Relaxed structures from a DFT study of these cases:
- a 2-atom Cu cluster on Mo(110), with half a layer of O in threefold hollows (2×1)
- a single Cu adatom on Mo(110), with half a layer of O in threefold hollows (2×1)
- a 3-atom Cu cluster on Mo(110), with half a layer of O in threefold hollows (2×1)
- a 4-atom Cu cluster on Mo(110), with half a layer of O in threefold hollows (2×1)
- a 5-atom Cu cluster on Mo(110), with half a layer of O in threefold hollows (2×1)
- a 6-atom Cu cluster on Mo(110), with half a layer of O in threefold hollows (2×1)

They can include metastable forms and reference structures, such as a clean host or a free molecule. Learned potentials proposed many of the starting structures, and made any amorphous part.

A slab (Cu3Mo64O8), relaxed in r2SCAN+rVV10 with the first 32 atoms held:
75
Lattice="10.8912 0 0 -3.6304 10.2683 0 0 0 26.3" pbc="T T F"
Mo 0.908 1.284 2
Mo 3.63 1.284 2
Mo 6.353 1.284 2
Mo 9.076 1.284 2
Mo 0 3.851 2
Mo 2.723 3.851 2
Mo 5.446 3.851 2
Mo 8.168 3.851 2
Mo -0.908 6.418 2
Mo 1.815 6.418 2
Mo 4.538 6.418 2
Mo 7.261 6.418 2
Mo -1.815 8.985 2
Mo 0.908 8.985 2
Mo 3.63 8.985 2
Mo 6.353 8.985 2
Mo 0 0 4.223
Mo 2.723 0 4.223
Mo 5.446 0 4.223
Mo 8.168 0 4.223
Mo -0.908 2.567 4.223
Mo 1.815 2.567 4.223
Mo 4.538 2.567 4.223
Mo 7.261 2.567 4.223
Mo -1.815 5.134 4.223
Mo 0.908 5.134 4.223
Mo 3.63 5.134 4.223
Mo 6.353 5.134 4.223
Mo -2.723 7.701 4.223
Mo 0 7.701 4.223
Mo 2.723 7.701 4.223
Mo 5.446 7.701 4.223
Mo 3.61 1.302 6.438
Mo 9.06 1.304 6.441
Mo 2.704 3.866 6.43
Mo 8.159 3.868 6.447
Mo 1.8 6.437 6.431
Mo 7.245 6.434 6.431
Mo 0.892 9.002 6.422
Mo 6.342 9.002 6.443
Mo 0.895 1.3 6.496
Mo 6.34 1.282 6.465
Mo -0.007 3.861 6.506
Mo 5.434 3.854 6.485
Mo -0.901 6.438 6.479
Mo 4.532 6.426 6.482
Mo -1.823 8.995 6.492
Mo 3.627 8.99 6.485
Mo 5.33 0.071 8.624
Mo 10.765 0.105 8.631
Mo 4.421 2.67 8.635
Mo 3.522 5.213 8.639
Mo 8.945 5.241 8.636
Mo 2.617 7.787 8.635
Mo 1.833 2.538 8.71
Mo 7.251 2.473 8.672
Mo 9.851 2.654 8.718
Mo 0.939 5.101 8.701
Mo 6.364 5.096 8.686
Mo 5.477 7.648 8.707
Mo 0.024 7.678 8.683
Mo 8.072 7.76 8.658
Mo -0.885 10.227 8.714
Mo 4.564 10.218 8.712
O 1.312 0.913 9.818
O 6.722 0.865 9.821
O 0.421 3.487 9.85
O 4.944 6.032 9.828
O -1.419 8.612 9.83
O 4.031 8.594 9.819
O 5.891 3.446 9.885
O -0.357 6.097 9.931
Cu 7.825 3.935 10.688
Cu -1.501 5.542 11.303
Cu 8.028 4.668 12.89

A slab (Cu3Mo64O8), relaxed in r2SCAN+rVV10 with the first 32 atoms held:
75
Lattice="10.8912 0 0 -3.6304 10.2683 0 0 0 26.3" pbc="T T F"
Mo 0.908 1.284 2
Mo 3.63 1.284 2
Mo 6.353 1.284 2
Mo 9.076 1.284 2
Mo 0 3.851 2
Mo 2.723 3.851 2
Mo 5.446 3.851 2
Mo 8.168 3.851 2
Mo -0.908 6.418 2
Mo 1.815 6.418 2
Mo 4.538 6.418 2
Mo 7.261 6.418 2
Mo -1.815 8.985 2
Mo 0.908 8.985 2
Mo 3.63 8.985 2
Mo 6.353 8.985 2
Mo 0 0 4.223
Mo 2.723 0 4.223
Mo 5.446 0 4.223
Mo 8.168 0 4.223
Mo -0.908 2.567 4.223
Mo 1.815 2.567 4.223
Mo 4.538 2.567 4.223
Mo 7.261 2.567 4.223
Mo -1.815 5.134 4.223
Mo 0.908 5.134 4.223
Mo 3.63 5.134 4.223
Mo 6.353 5.134 4.223
Mo -2.723 7.701 4.223
Mo 0 7.701 4.223
Mo 2.723 7.701 4.223
Mo 5.446 7.701 4.223
Mo 3.608 1.294 6.411
Mo 2.706 3.861 6.412
Mo 1.803 6.437 6.411
Mo 0.889 9.004 6.414
Mo 6.334 9.003 6.444
Mo 0.889 1.3 6.499
Mo 6.342 1.277 6.465
Mo 9.064 1.302 6.464
Mo 5.44 3.841 6.465
Mo 0.001 3.877 6.47
Mo 8.153 3.868 6.459
Mo -0.9 6.441 6.464
Mo 4.536 6.414 6.479
Mo 7.244 6.434 6.452
Mo -1.82 9.01 6.467
Mo 3.623 8.976 6.463
Mo 5.327 0.074 8.603
Mo 4.424 2.642 8.598
Mo 3.534 5.215 8.609
Mo 2.63 7.773 8.612
Mo 8.057 7.845 8.633
Mo 10.763 0.073 8.721
Mo 1.832 2.537 8.68
Mo 7.243 2.498 8.714
Mo 9.897 2.716 8.697
Mo 0.932 5.112 8.664
Mo 6.351 5.062 8.731
Mo 8.999 5.24 8.674
Mo 5.479 7.646 8.732
Mo 0.014 7.677 8.67
Mo -0.908 10.242 8.679
Mo 4.525 10.18 8.693
O 6.71 0.817 9.842
O 1.332 0.918 9.837
O 5.791 3.395 9.846
O 4.905 6.005 9.843
O -0.395 6.079 9.837
O -1.365 8.629 9.829
O 4.008 8.555 9.834
O 0.519 3.516 9.853
Cu 9.021 1.43 10.616
Cu 7.62 6.208 10.649
Cu 8.336 3.823 10.685

A slab (Cu3Mo64O8), relaxed in r2SCAN+rVV10 with the first 32 atoms held:
75
Lattice="10.8912 0 0 -3.6304 10.2683 0 0 0 26.3" pbc="T T F"
Mo 0.908 1.284 2
Mo 3.63 1.284 2
Mo 6.353 1.284 2
Mo 9.076 1.284 2
Mo 0 3.851 2
Mo 2.723 3.851 2
Mo 5.446 3.851 2
Mo 8.168 3.851 2
Mo -0.908 6.418 2
Mo 1.815 6.418 2
Mo 4.538 6.418 2
Mo 7.261 6.418 2
Mo -1.815 8.985 2
Mo 0.908 8.985 2
Mo 3.63 8.985 2
Mo 6.353 8.985 2
Mo 0 0 4.223
Mo 2.723 0 4.223
Mo 5.446 0 4.223
Mo 8.168 0 4.223
Mo -0.908 2.567 4.223
Mo 1.815 2.567 4.223
Mo 4.538 2.567 4.223
Mo 7.261 2.567 4.223
Mo -1.815 5.134 4.223
Mo 0.908 5.134 4.223
Mo 3.63 5.134 4.223
Mo 6.353 5.134 4.223
Mo -2.723 7.701 4.223
Mo 0 7.701 4.223
Mo 2.723 7.701 4.223
Mo 5.446 7.701 4.223
Mo 3.608 1.301 6.424
Mo 9.059 1.3 6.432
Mo 2.704 3.869 6.438
Mo 8.154 3.865 6.431
Mo 1.796 6.432 6.425
Mo 7.245 6.441 6.437
Mo 0.894 9.005 6.424
Mo 6.341 8.999 6.431
Mo 0.902 1.293 6.486
Mo 6.349 1.291 6.479
Mo -0.009 3.862 6.494
Mo 5.436 3.853 6.469
Mo -0.908 6.428 6.491
Mo 4.527 6.42 6.479
Mo -1.814 8.995 6.483
Mo 3.623 8.993 6.476
Mo 5.333 0.087 8.624
Mo 10.782 0.071 8.632
Mo 4.426 2.635 8.622
Mo 9.872 2.653 8.636
Mo 3.507 5.248 8.634
Mo 8.945 5.22 8.645
Mo 2.624 7.778 8.633
Mo 1.833 2.537 8.704
Mo 7.279 2.534 8.698
Mo 0.936 5.109 8.713
Mo 6.354 5.075 8.671
Mo 0.024 7.69 8.67
Mo 5.445 7.684 8.671
Mo 8.043 7.777 8.685
Mo -0.892 10.232 8.693
Mo 4.557 10.235 8.694
O 1.307 0.913 9.81
O 6.753 0.909 9.806
O 0.399 3.48 9.821
O 5.825 3.455 9.808
O 4.029 8.617 9.82
O 4.99 6.036 9.903
O -0.432 6.067 9.909
O -1.356 8.626 9.856
Cu 6.671 6.598 10.808
Cu -1.933 6.503 11.034
Cu 7.641 6.972 12.854

A slab (Cu3Mo64O8), relaxed in r2SCAN+rVV10 with the first 32 atoms held:
75
Lattice="10.8912 0 0 -3.6304 10.2683 0 0 0 26.3" pbc="T T F"
Mo 0.908 1.284 2
Mo 3.63 1.284 2
Mo 6.353 1.284 2
Mo 9.076 1.284 2
Mo 0 3.851 2
Mo 2.723 3.851 2
Mo 5.446 3.851 2
Mo 8.168 3.851 2
Mo -0.908 6.418 2
Mo 1.815 6.418 2
Mo 4.538 6.418 2
Mo 7.261 6.418 2
Mo -1.815 8.985 2
Mo 0.908 8.985 2
Mo 3.63 8.985 2
Mo 6.353 8.985 2
Mo 0 0 4.223
Mo 2.723 0 4.223
Mo 5.446 0 4.223
Mo 8.168 0 4.223
Mo -0.908 2.567 4.223
Mo 1.815 2.567 4.223
Mo 4.538 2.567 4.223
Mo 7.261 2.567 4.223
Mo -1.815 5.134 4.223
Mo 0.908 5.134 4.223
Mo 3.63 5.134 4.223
Mo 6.353 5.134 4.223
Mo -2.723 7.701 4.223
Mo 0 7.701 4.223
Mo 2.723 7.701 4.223
Mo 5.446 7.701 4.223
Mo 3.617 1.304 6.423
Mo 9.064 1.298 6.431
Mo 2.701 3.868 6.423
Mo 8.151 3.868 6.432
Mo 1.796 6.437 6.438
Mo 7.245 6.431 6.429
Mo 0.888 8.999 6.425
Mo 6.339 9.008 6.439
Mo 0.906 1.292 6.486
Mo 6.346 1.292 6.476
Mo -0.005 3.86 6.486
Mo 5.441 3.858 6.479
Mo -0.917 6.429 6.494
Mo 4.527 6.42 6.468
Mo -1.815 8.995 6.491
Mo 3.621 8.986 6.48
Mo 5.342 0.078 8.632
Mo 9.876 2.636 8.631
Mo 4.427 2.653 8.623
Mo 3.519 5.207 8.62
Mo 8.963 5.224 8.637
Mo 2.599 7.813 8.633
Mo 8.039 7.781 8.646
Mo 10.762 0.075 8.693
Mo 1.834 2.535 8.689
Mo 7.28 2.534 8.695
Mo 0.925 5.105 8.703
Mo 6.371 5.1 8.698
Mo 5.449 7.643 8.67
Mo 0.026 7.676 8.714
Mo -0.884 10.254 8.669
Mo 4.532 10.254 8.666
O 6.751 0.916 9.82
O 0.399 3.479 9.809
O 5.843 3.475 9.807
O -0.507 6.046 9.823
O 4.919 6.02 9.809
O 1.378 0.936 9.852
O -1.345 8.63 9.915
O 4.087 8.601 9.902
Cu 5.742 9.163 10.815
Cu -2.857 9.091 11.018
Cu 6.75 10.117 12.628

A slab (Cu3Mo64O8), relaxed in RPBE with the first 32 atoms held:
75
Lattice="10.8912 0 0 -3.6304 10.2683 0 0 0 26.3" pbc="T T F"
Mo 0.908 1.284 2
Mo 3.63 1.284 2
Mo 6.353 1.284 2
Mo 9.076 1.284 2
Mo 0 3.851 2
Mo 2.723 3.851 2
Mo 5.446 3.851 2
Mo 8.168 3.851 2
Mo -0.908 6.418 2
Mo 1.815 6.418 2
Mo 4.538 6.418 2
Mo 7.261 6.418 2
Mo -1.815 8.985 2
Mo 0.908 8.985 2
Mo 3.63 8.985 2
Mo 6.353 8.985 2
Mo 0 0 4.223
Mo 2.723 0 4.223
Mo 5.446 0 4.223
Mo 8.168 0 4.223
Mo -0.908 2.567 4.223
Mo 1.815 2.567 4.223
Mo 4.538 2.567 4.223
Mo 7.261 2.567 4.223
Mo -1.815 5.134 4.223
Mo 0.908 5.134 4.223
Mo 3.63 5.134 4.223
Mo 6.353 5.134 4.223
Mo -2.723 7.701 4.223
Mo 0 7.701 4.223
Mo 2.723 7.701 4.223
Mo 5.446 7.701 4.223
Mo 3.606 1.295 6.444
Mo 2.703 3.863 6.447
Mo 1.798 6.438 6.446
Mo 0.886 9.003 6.446
Mo 0.89 1.297 6.542
Mo 6.346 1.281 6.509
Mo 9.061 1.302 6.512
Mo 5.444 3.842 6.51
Mo -0.003 3.872 6.518
Mo 8.152 3.868 6.507
Mo -0.903 6.434 6.512
Mo 4.537 6.416 6.523
Mo 7.244 6.432 6.498
Mo -1.823 9.005 6.512
Mo 3.625 8.979 6.508
Mo 6.331 9.004 6.49
Mo 5.324 0.082 8.67
Mo 4.418 2.653 8.666
Mo 0.923 5.112 8.737
Mo 3.526 5.225 8.677
Mo 0.005 7.678 8.741
Mo 2.623 7.791 8.68
Mo 8.051 7.833 8.718
Mo -0.913 10.242 8.749
Mo 10.771 0.073 8.8
Mo 1.827 2.54 8.752
Mo 7.237 2.516 8.811
Mo 9.885 2.701 8.789
Mo 6.339 5.082 8.82
Mo 8.989 5.233 8.772
Mo 5.46 7.661 8.812
Mo 4.516 10.207 8.787
O 6.682 0.832 9.949
O -1.358 8.63 9.94
O 4 8.566 9.95
O 1.352 0.919 9.951
O 5.77 3.409 9.956
O 0.537 3.52 9.966
O 4.885 6.015 9.954
O -0.38 6.084 9.952
Cu 9.2 1.326 10.816
Cu 7.648 6.186 10.839
Cu 8.44 3.762 10.886

A slab (Cu3Mo64O8), relaxed in PBEsol with the first 32 atoms held:
75
Lattice="10.8912 0 0 -3.6304 10.2683 0 0 0 26.3" pbc="T T F"
Mo 0.908 1.284 2
Mo 3.63 1.284 2
Mo 6.353 1.284 2
Mo 9.076 1.284 2
Mo 0 3.851 2
Mo 2.723 3.851 2
Mo 5.446 3.851 2
Mo 8.168 3.851 2
Mo -0.908 6.418 2
Mo 1.815 6.418 2
Mo 4.538 6.418 2
Mo 7.261 6.418 2
Mo -1.815 8.985 2
Mo 0.908 8.985 2
Mo 3.63 8.985 2
Mo 6.353 8.985 2
Mo 0 0 4.223
Mo 2.723 0 4.223
Mo 5.446 0 4.223
Mo 8.168 0 4.223
Mo -0.908 2.567 4.223
Mo 1.815 2.567 4.223
Mo 4.538 2.567 4.223
Mo 7.261 2.567 4.223
Mo -1.815 5.134 4.223
Mo 0.908 5.134 4.223
Mo 3.63 5.134 4.223
Mo 6.353 5.134 4.223
Mo -2.723 7.701 4.223
Mo 0 7.701 4.223
Mo 2.723 7.701 4.223
Mo 5.446 7.701 4.223
Mo 3.605 1.296 6.39
Mo 6.341 1.277 6.441
Mo 9.061 1.302 6.445
Mo 5.44 3.841 6.443
Mo -0.001 3.879 6.444
Mo 2.704 3.862 6.392
Mo 8.15 3.868 6.439
Mo -0.902 6.443 6.439
Mo 1.801 6.438 6.391
Mo 7.244 6.434 6.435
Mo -1.824 9.014 6.443
Mo 0.887 9.006 6.394
Mo 3.622 8.974 6.438
Mo 6.331 9.004 6.427
Mo 0.885 1.301 6.476
Mo 4.536 6.415 6.458
Mo 5.329 0.081 8.56
Mo 1.823 2.545 8.637
Mo 4.424 2.647 8.558
Mo 0.921 5.119 8.619
Mo 3.534 5.223 8.569
Mo 9.007 5.261 8.628
Mo 0.001 7.686 8.621
Mo 2.632 7.783 8.567
Mo 8.062 7.862 8.598
Mo 4.507 10.179 8.65
Mo -0.92 10.25 8.631
Mo 10.766 0.088 8.682
Mo 7.229 2.495 8.671
Mo 9.904 2.736 8.65
Mo 6.333 5.057 8.686
Mo 5.471 7.646 8.691
O 6.714 0.812 9.801
O 1.34 0.923 9.792
O 5.794 3.392 9.804
O 0.526 3.522 9.808
O 4.909 6.002 9.8
O -0.386 6.086 9.792
O 4.017 8.549 9.791
O -1.351 8.638 9.786
Cu 9.041 1.426 10.543
Cu 8.352 3.824 10.616
Cu 7.62 6.21 10.579

A slab (Cu3Mo64O8), relaxed in RPBE with the first 32 atoms held:
75
Lattice="10.8912 0 0 -3.6304 10.2683 0 0 0 26.3" pbc="T T F"
Mo 0.908 1.284 2
Mo 3.63 1.284 2
Mo 6.353 1.284 2
Mo 9.076 1.284 2
Mo 0 3.851 2
Mo 2.723 3.851 2
Mo 5.446 3.851 2
Mo 8.168 3.851 2
Mo -0.908 6.418 2
Mo 1.815 6.418 2
Mo 4.538 6.418 2
Mo 7.261 6.418 2
Mo -1.815 8.985 2
Mo 0.908 8.985 2
Mo 3.63 8.985 2
Mo 6.353 8.985 2
Mo 0 0 4.223
Mo 2.723 0 4.223
Mo 5.446 0 4.223
Mo 8.168 0 4.223
Mo -0.908 2.567 4.223
Mo 1.815 2.567 4.223
Mo 4.538 2.567 4.223
Mo 7.261 2.567 4.223
Mo -1.815 5.134 4.223
Mo 0.908 5.134 4.223
Mo 3.63 5.134 4.223
Mo 6.353 5.134 4.223
Mo -2.723 7.701 4.223
Mo 0 7.701 4.223
Mo 2.723 7.701 4.223
Mo 5.446 7.701 4.223
Mo 0.903 1.289 6.53
Mo 3.607 1.302 6.461
Mo 6.35 1.29 6.524
Mo 9.057 1.3 6.474
Mo -0.01 3.86 6.539
Mo 2.701 3.868 6.474
Mo 5.438 3.854 6.515
Mo 8.149 3.868 6.474
Mo -0.907 6.428 6.533
Mo 1.793 6.433 6.466
Mo 4.53 6.418 6.523
Mo 7.242 6.441 6.483
Mo -1.811 8.993 6.526
Mo 0.892 9.006 6.462
Mo 3.626 8.99 6.522
Mo 6.342 8.995 6.479
Mo 5.332 0.094 8.695
Mo 10.778 0.076 8.708
Mo 4.423 2.647 8.693
Mo 9.87 2.657 8.711
Mo 3.504 5.247 8.706
Mo 8.947 5.229 8.714
Mo 0.01 7.693 8.749
Mo 2.619 7.788 8.703
Mo 1.821 2.542 8.778
Mo 7.266 2.542 8.775
Mo 0.926 5.111 8.792
Mo 6.346 5.091 8.765
Mo 5.445 7.683 8.767
Mo 8.047 7.771 8.778
Mo -0.903 10.24 8.764
Mo 4.546 10.24 8.773
O 1.309 0.916 9.922
O 6.753 0.914 9.921
O 0.4 3.479 9.936
O 5.825 3.456 9.925
O 4.029 8.619 9.935
O 4.952 6.035 10.016
O -0.42 6.071 10.03
O -1.354 8.641 9.96
Cu 6.659 6.627 11.016
Cu -1.92 6.288 11.279
Cu 7.623 6.597 13.19

A slab (Cu3Mo64O8), relaxed in PBEsol with the first 32 atoms held:
75
Lattice="10.8912 0 0 -3.6304 10.2683 0 0 0 26.3" pbc="T T F"
Mo 0.908 1.284 2
Mo 3.63 1.284 2
Mo 6.353 1.284 2
Mo 9.076 1.284 2
Mo 0 3.851 2
Mo 2.723 3.851 2
Mo 5.446 3.851 2
Mo 8.168 3.851 2
Mo -0.908 6.418 2
Mo 1.815 6.418 2
Mo 4.538 6.418 2
Mo 7.261 6.418 2
Mo -1.815 8.985 2
Mo 0.908 8.985 2
Mo 3.63 8.985 2
Mo 6.353 8.985 2
Mo 0 0 4.223
Mo 2.723 0 4.223
Mo 5.446 0 4.223
Mo 8.168 0 4.223
Mo -0.908 2.567 4.223
Mo 1.815 2.567 4.223
Mo 4.538 2.567 4.223
Mo 7.261 2.567 4.223
Mo -1.815 5.134 4.223
Mo 0.908 5.134 4.223
Mo 3.63 5.134 4.223
Mo 6.353 5.134 4.223
Mo -2.723 7.701 4.223
Mo 0 7.701 4.223
Mo 2.723 7.701 4.223
Mo 5.446 7.701 4.223
Mo 3.607 1.301 6.403
Mo 9.059 1.3 6.413
Mo 2.703 3.869 6.419
Mo 5.433 3.853 6.444
Mo 8.151 3.864 6.411
Mo 1.794 6.433 6.406
Mo 7.245 6.441 6.421
Mo 0.894 9.007 6.404
Mo 6.341 8.998 6.414
Mo 0.899 1.293 6.462
Mo 6.347 1.292 6.455
Mo -0.012 3.864 6.471
Mo -0.91 6.429 6.465
Mo 4.526 6.42 6.455
Mo -1.816 8.995 6.458
Mo 3.622 8.994 6.453
Mo 5.34 0.096 8.582
Mo 10.79 0.077 8.593
Mo 7.268 2.539 8.65
Mo 4.431 2.647 8.576
Mo 9.879 2.662 8.594
Mo 6.345 5.081 8.632
Mo 8.957 5.226 8.6
Mo 3.515 5.259 8.592
Mo 0.014 7.696 8.621
Mo 5.437 7.688 8.631
Mo 2.629 7.788 8.588
Mo -0.902 10.241 8.642
Mo 4.547 10.24 8.647
Mo 1.822 2.542 8.655
Mo 0.927 5.114 8.668
Mo 8.056 7.784 8.651
O 1.317 0.915 9.763
O 6.762 0.91 9.76
O 5.836 3.449 9.764
O 0.412 3.479 9.776
O -1.341 8.636 9.808
O 4.036 8.619 9.774
O 4.99 6.033 9.861
O -0.416 6.071 9.867
Cu 6.679 6.622 10.735
Cu -1.937 6.463 10.966
Cu 7.648 6.886 12.803

A slab (Cu4Mo64O8), relaxed in r2SCAN+rVV10 with the first 32 atoms held:
76
Lattice="10.8912 0 0 -3.6304 10.2683 0 0 0 26.3" pbc="T T F"
Mo 0.908 1.284 2
Mo 3.63 1.284 2
Mo 6.353 1.284 2
Mo 9.076 1.284 2
Mo 0 3.851 2
Mo 2.723 3.851 2
Mo 5.446 3.851 2
Mo 8.168 3.851 2
Mo -0.908 6.418 2
Mo 1.815 6.418 2
Mo 4.538 6.418 2
Mo 7.261 6.418 2
Mo -1.815 8.985 2
Mo 0.908 8.985 2
Mo 3.63 8.985 2
Mo 6.353 8.985 2
Mo 0 0 4.223
Mo 2.723 0 4.223
Mo 5.446 0 4.223
Mo 8.168 0 4.223
Mo -0.908 2.567 4.223
Mo 1.815 2.567 4.223
Mo 4.538 2.567 4.223
Mo 7.261 2.567 4.223
Mo -1.815 5.134 4.223
Mo 0.908 5.134 4.223
Mo 3.63 5.134 4.223
Mo 6.353 5.134 4.223
Mo -2.723 7.701 4.223
Mo 0 7.701 4.223
Mo 2.723 7.701 4.223
Mo 5.446 7.701 4.223
Mo 9.058 1.296 6.412
Mo 8.159 3.874 6.413
Mo 1.796 6.436 6.445
Mo 7.241 6.441 6.423
Mo 6.334 9.005 6.429
Mo 0.899 1.277 6.464
Mo 3.619 1.312 6.451
Mo 6.353 1.311 6.479
Mo -0.007 3.855 6.481
Mo 2.716 3.869 6.462
Mo 5.445 3.872 6.492
Mo -0.916 6.412 6.471
Mo 4.538 6.447 6.469
Mo -1.819 8.98 6.468
Mo 0.906 8.992 6.454
Mo 3.618 9 6.511
Mo 5.343 0.117 8.643
Mo 10.761 0.105 8.614
Mo 9.881 2.647 8.621
Mo 8.975 5.222 8.624
Mo 3.514 5.286 8.621
Mo 8.051 7.769 8.617
Mo 1.79 2.497 8.706
Mo 7.29 2.541 8.658
Mo 4.43 2.606 8.747
Mo 0.956 5.072 8.748
Mo 6.368 5.081 8.69
Mo 0.008 7.609 8.709
Mo 5.459 7.66 8.698
Mo 2.604 7.767 8.741
Mo -0.934 10.186 8.652
Mo 4.58 10.226 8.717
O -0.528 5.994 9.84
O 4.995 6.051 9.837
O -1.439 8.528 9.846
O 1.332 0.821 9.912
O 0.355 3.434 9.851
O 5.963 3.486 9.879
O 4.047 8.613 9.857
O 6.966 0.978 9.953
Cu 3.036 3.736 10.65
Cu 0.675 9.306 10.664
Cu 3.068 1.313 10.835
Cu 5.333 1.246 11.008

A slab (Cu4Mo64O8), relaxed in r2SCAN+rVV10 with the first 32 atoms held:
76
Lattice="10.8912 0 0 -3.6304 10.2683 0 0 0 26.3" pbc="T T F"
Mo 0.908 1.284 2
Mo 3.63 1.284 2
Mo 6.353 1.284 2
Mo 9.076 1.284 2
Mo 0 3.851 2
Mo 2.723 3.851 2
Mo 5.446 3.851 2
Mo 8.168 3.851 2
Mo -0.908 6.418 2
Mo 1.815 6.418 2
Mo 4.538 6.418 2
Mo 7.261 6.418 2
Mo -1.815 8.985 2
Mo 0.908 8.985 2
Mo 3.63 8.985 2
Mo 6.353 8.985 2
Mo 0 0 4.223
Mo 2.723 0 4.223
Mo 5.446 0 4.223
Mo 8.168 0 4.223
Mo -0.908 2.567 4.223
Mo 1.815 2.567 4.223
Mo 4.538 2.567 4.223
Mo 7.261 2.567 4.223
Mo -1.815 5.134 4.223
Mo 0.908 5.134 4.223
Mo 3.63 5.134 4.223
Mo 6.353 5.134 4.223
Mo -2.723 7.701 4.223
Mo 0 7.701 4.223
Mo 2.723 7.701 4.223
Mo 5.446 7.701 4.223
Mo 3.615 1.302 6.427
Mo 9.061 1.31 6.434
Mo 2.712 3.871 6.419
Mo 1.795 6.438 6.426
Mo 7.246 6.439 6.449
Mo 0.885 9 6.43
Mo 6.349 8.998 6.449
Mo 0.911 1.308 6.481
Mo 6.34 1.286 6.48
Mo 0.009 3.874 6.474
Mo 5.443 3.855 6.484
Mo 8.161 3.862 6.453
Mo -0.924 6.436 6.494
Mo 4.528 6.414 6.466
Mo -1.827 8.998 6.513
Mo 3.618 8.979 6.461
Mo 5.33 0.106 8.639
Mo 10.76 0.133 8.632
Mo 4.452 2.645 8.637
Mo 3.52 5.215 8.621
Mo 8.955 5.228 8.636
Mo 2.602 7.783 8.614
Mo 4.505 10.181 8.634
Mo 7.307 2.516 8.727
Mo 1.84 2.551 8.666
Mo 9.898 2.637 8.703
Mo 0.926 5.089 8.697
Mo 6.383 5.073 8.718
Mo 5.443 7.608 8.7
Mo 0.016 7.669 8.711
Mo 8.039 7.788 8.73
Mo -0.872 10.235 8.712
O 5.852 3.45 9.836
O -0.503 6.047 9.815
O 4.912 5.988 9.827
O 6.79 0.864 9.892
O 0.45 3.497 9.857
O 4.021 8.544 9.857
O -1.396 8.62 9.854
O 1.522 0.981 9.956
Cu 8.77 1.298 10.72
Cu 6.111 9.16 10.674
Cu 0.136 0.851 11.221
Cu 9.416 0.137 12.708

A slab (Cu4Mo64O8), relaxed in r2SCAN+rVV10 with the first 32 atoms held:
76
Lattice="10.8912 0 0 -3.6304 10.2683 0 0 0 26.3" pbc="T T F"
Mo 0.908 1.284 2
Mo 3.63 1.284 2
Mo 6.353 1.284 2
Mo 9.076 1.284 2
Mo 0 3.851 2
Mo 2.723 3.851 2
Mo 5.446 3.851 2
Mo 8.168 3.851 2
Mo -0.908 6.418 2
Mo 1.815 6.418 2
Mo 4.538 6.418 2
Mo 7.261 6.418 2
Mo -1.815 8.985 2
Mo 0.908 8.985 2
Mo 3.63 8.985 2
Mo 6.353 8.985 2
Mo 0 0 4.223
Mo 2.723 0 4.223
Mo 5.446 0 4.223
Mo 8.168 0 4.223
Mo -0.908 2.567 4.223
Mo 1.815 2.567 4.223
Mo 4.538 2.567 4.223
Mo 7.261 2.567 4.223
Mo -1.815 5.134 4.223
Mo 0.908 5.134 4.223
Mo 3.63 5.134 4.223
Mo 6.353 5.134 4.223
Mo -2.723 7.701 4.223
Mo 0 7.701 4.223
Mo 2.723 7.701 4.223
Mo 5.446 7.701 4.223
Mo 3.61 1.302 6.426
Mo 9.071 1.289 6.449
Mo 2.703 3.861 6.413
Mo 8.155 3.876 6.447
Mo 1.802 6.441 6.409
Mo 0.888 9.008 6.423
Mo 6.334 9.002 6.44
Mo 0.896 1.296 6.506
Mo 6.348 1.276 6.462
Mo 5.437 3.843 6.459
Mo 0 3.876 6.477
Mo -0.907 6.437 6.487
Mo 4.532 6.42 6.474
Mo 7.253 6.435 6.455
Mo -1.812 9.013 6.464
Mo 3.622 8.976 6.465
Mo 5.333 0.07 8.61
Mo 7.231 2.496 8.64
Mo 4.415 2.663 8.611
Mo 9.883 2.677 8.646
Mo 3.531 5.218 8.609
Mo 2.63 7.781 8.614
Mo 8.061 7.853 8.618
Mo 10.775 0.07 8.728
Mo 1.853 2.537 8.708
Mo 0.934 5.12 8.654
Mo 6.328 5.071 8.699
Mo 8.971 5.178 8.733
Mo 5.492 7.647 8.736
Mo 0.011 7.661 8.681
Mo -0.9 10.242 8.69
Mo 4.544 10.182 8.693
O 6.753 0.831 9.841
O 4.898 6.003 9.843
O -1.353 8.629 9.831
O 4.017 8.562 9.83
O 1.329 0.918 9.851
O 5.871 3.392 9.901
O 0.612 3.553 9.948
O -0.388 6.061 9.868
Cu 7.558 6.314 10.632
Cu 8.81 1.604 10.656
Cu 7.619 3.897 10.817
Cu -1.018 3.779 11.011
